Relaxed crystal structures

ZnZrN2 (P3m1), relaxed in r2SCAN:
{"group": "P3m1", "cell": {"a": 3.279, "c": 5.274}, "sites": [["Zn", "1a", 0, 0, 0], ["Zr", "1b", "1/3", "2/3", 0.4479], ["N", "1a", 0, 0, 0.6332], ["N", "1c", "2/3", "1/3", 0.1898]]}

ZnZrN2 (P3m1), relaxed in SCAN:
{"group": "P3m1", "cell": {"a": 3.278, "c": 5.262}, "sites": [["Zn", "1a", 0, 0, 0], ["Zr", "1b", "1/3", "2/3", 0.4477], ["N", "1a", 0, 0, 0.6332], ["N", "1c", "2/3", "1/3", 0.1893]]}

HfZr2N4 (Cmcm), relaxed in r2SCAN:
{"group": "Cmcm", "cell": {"a": 3.112, "b": 10.432, "c": 10.482}, "sites": [["Hf", "4c", 0, 0.1163, 0.25], ["Zr", "8f", 0, 0.3686, 0.0742], ["N", "4a", 0, 0, 0], ["N", "4c", 0, 0.4769, 0.25], ["N", "8f", 0, 0.271, 0.6224]]}

HfZr2N4 (Pnma), relaxed in r2SCAN:
{"group": "Pnma", "cell": {"a": 9.539, "b": 3.155, "c": 11.147}, "sites": [["Zr", "4c", 0.7466, 0.25, 0.6515], ["Zr", "4c", 0.4153, 0.25, 0.1103], ["Hf", "4c", 0.4262, 0.25, 0.6149], ["N", "4c", 0.2045, 0.25, 0.1967], ["N", "4c", 0.1397, 0.25, 0.4645], ["N", "4c", 0.5419, 0.25, 0.7778], ["N", "4c", 0.4145, 0.25, 0.4214]]}

Zr3N4 (Pnma), relaxed in r2SCAN:
{"group": "Pnma", "cell": {"a": 9.196, "b": 3.189, "c": 11.276}, "sites": [["Zr", "4c", 0.7454, 0.25, 0.6508], ["Zr", "4c", 0.4317, 0.25, 0.114], ["Zr", "4c", 0.4018, 0.25, 0.606], ["N", "4c", 0.2276, 0.25, 0.2013], ["N", "4c", 0.1567, 0.25, 0.4809], ["N", "4c", 0.4892, 0.25, 0.7904], ["N", "4c", 0.4279, 0.25, 0.4116]]}

MgZrN2 (I41/amd), relaxed in r2SCAN:
{"group": "I4_1/amd", "origin": 2, "cell": {"a": 4.457, "c": 9.209}, "sites": [["Mg", "4a", 0, 0.75, 0.125], ["Zr", "4b", 0, 0.25, 0.375], ["N", "8e", 0, 0.25, 0.1347]]}

ZrMoN2 (Pnma), relaxed in r2SCAN:
{"group": "Pnma", "cell": {"a": 5.521, "b": 3.051, "c": 10.464}, "sites": [["Zr", "4c", 0.088, 0.25, 0.1522], ["Mo", "4c", 0.4293, 0.25, 0.9072], ["N", "4c", 0.1602, 0.25, 0.7548], ["N", "4c", 0.277, 0.25, 0.5]]}

ZrMoN2 (P63/mmc), relaxed in r2SCAN:
{"group": "P6_3/mmc", "cell": {"a": 2.943, "c": 11.623}, "sites": [["Zr", "2a", 0, 0, 0], ["Mo", "2d", "1/3", "2/3", 0.75], ["N", "4f", "1/3", "2/3", 0.1403]]}
